Relaxed surfaces of MgMo3B8 (C2/m)

Miller indices refer to the conventional cell with roughly a = 7.2 Å, b = 5.3 Å, c = 6.1 Å, beta = 114.9°. A slab's termination, or an adsorbate's site, needn't be the most stable one. Unless it was free, the lattice is the bulk crystal's, which may come from another functional.

A (111) slab (64 B, 8 Mg and 24 Mo atoms), relaxed in r2SCAN with the first 36 atoms held:
96
Lattice="8.6106 0 0 -3.5701 8.2409 0 0 0 26.022" pbc="T T F"
B 5.686 3.874 11.04
B 3.901 7.995 11.04
Mo 7.356 2.11 11.069
Mo 5.571 6.231 11.069
B 0.433 0.445 11.278
B -1.352 4.565 11.278
B 3.557 1.87 11.79
B 1.772 5.99 11.79
Mg 5.256 0.159 11.905
Mg 3.47 4.28 11.905
B 5.169 2.57 12.021
B 3.384 6.69 12.021
B -0.318 3.995 12.532
B -2.103 8.115 12.532
Mo 1.37 2.329 12.742
Mo -0.415 6.45 12.742
B 3.04 0.565 12.771
B 1.255 4.686 12.771
B 6.22 1.944 13.251
B 4.435 6.064 13.251
Mo 7.883 0.239 13.396
Mo 6.098 4.36 13.396
B -0.849 2.655 13.54
B -2.634 6.775 13.54
Mo 4.001 2.27 14.049
B 2.331 4.034 14.02
Mo 2.216 6.39 14.049
B 0.546 8.154 14.02
B 5.689 0.604 14.259
B 3.904 4.725 14.259
B 0.202 2.029 14.77
B -1.583 6.15 14.77
Mg 1.9 0.319 14.886
Mg 0.115 4.439 14.886
B 1.814 2.729 15.002
B 0.029 6.85 15.002
B 4.165 1.895 7.357
B 2.38 6.016 7.357
B 3.547 0.39 7.642
B 5.664 2.462 7.623
B 1.762 4.511 7.642
B 3.879 6.582 7.623
Mo 5.757 0.114 7.72
Mo 3.971 4.234 7.72
B 0.402 3.889 8.209
B -1.383 8.01 8.209
Mg -0.043 0.187 8.409
Mo 2.118 2.198 8.373
Mg -1.828 4.308 8.409
Mo 0.333 6.319 8.373
B 6.848 1.868 8.723
B 5.063 5.988 8.723
B -0.155 2.528 8.99
B -1.94 6.648 8.99
B 3.041 3.882 9.631
B 1.256 8.003 9.631
B 6.402 0.469 9.804
Mo 4.702 2.171 9.755
B 4.617 4.59 9.804
Mo 2.917 6.292 9.755
B 0.895 1.784 10.262
B -0.89 5.904 10.262
Mo 2.597 0.047 10.479
Mo 0.812 4.167 10.479
B 2.503 2.499 10.552
B 0.717 6.62 10.552
B 4.972 4.101 15.524
B 3.187 8.222 15.524
Mo 6.652 2.396 15.588
Mo 4.867 6.516 15.588
B 8.314 0.673 15.753
B 6.529 4.794 15.753
B 2.88 2.027 16.187
B 1.095 6.148 16.187
Mo 4.537 0.41 16.286
Mo 2.752 4.531 16.286
B 4.5 2.741 16.507
B 2.715 6.861 16.507
Mo 0.678 2.447 17.023
Mo -1.107 6.568 17.023
B 0.721 0.004 17.061
B -1.064 4.124 17.061
B 2.278 0.674 17.361
B 0.492 4.795 17.361
B 7.14 2.71 17.832
B 5.355 6.83 17.832
B 5.611 2.03 17.916
B 3.826 6.151 17.916
Mg 7.324 0.377 18.297
Mo 3.382 2.348 18.285
Mg 5.539 4.497 18.297
Mo 1.597 6.468 18.285
B 1.684 4.049 18.375
B -0.101 8.17 18.375
B 4.954 0.6 18.615
B 3.169 4.72 18.615
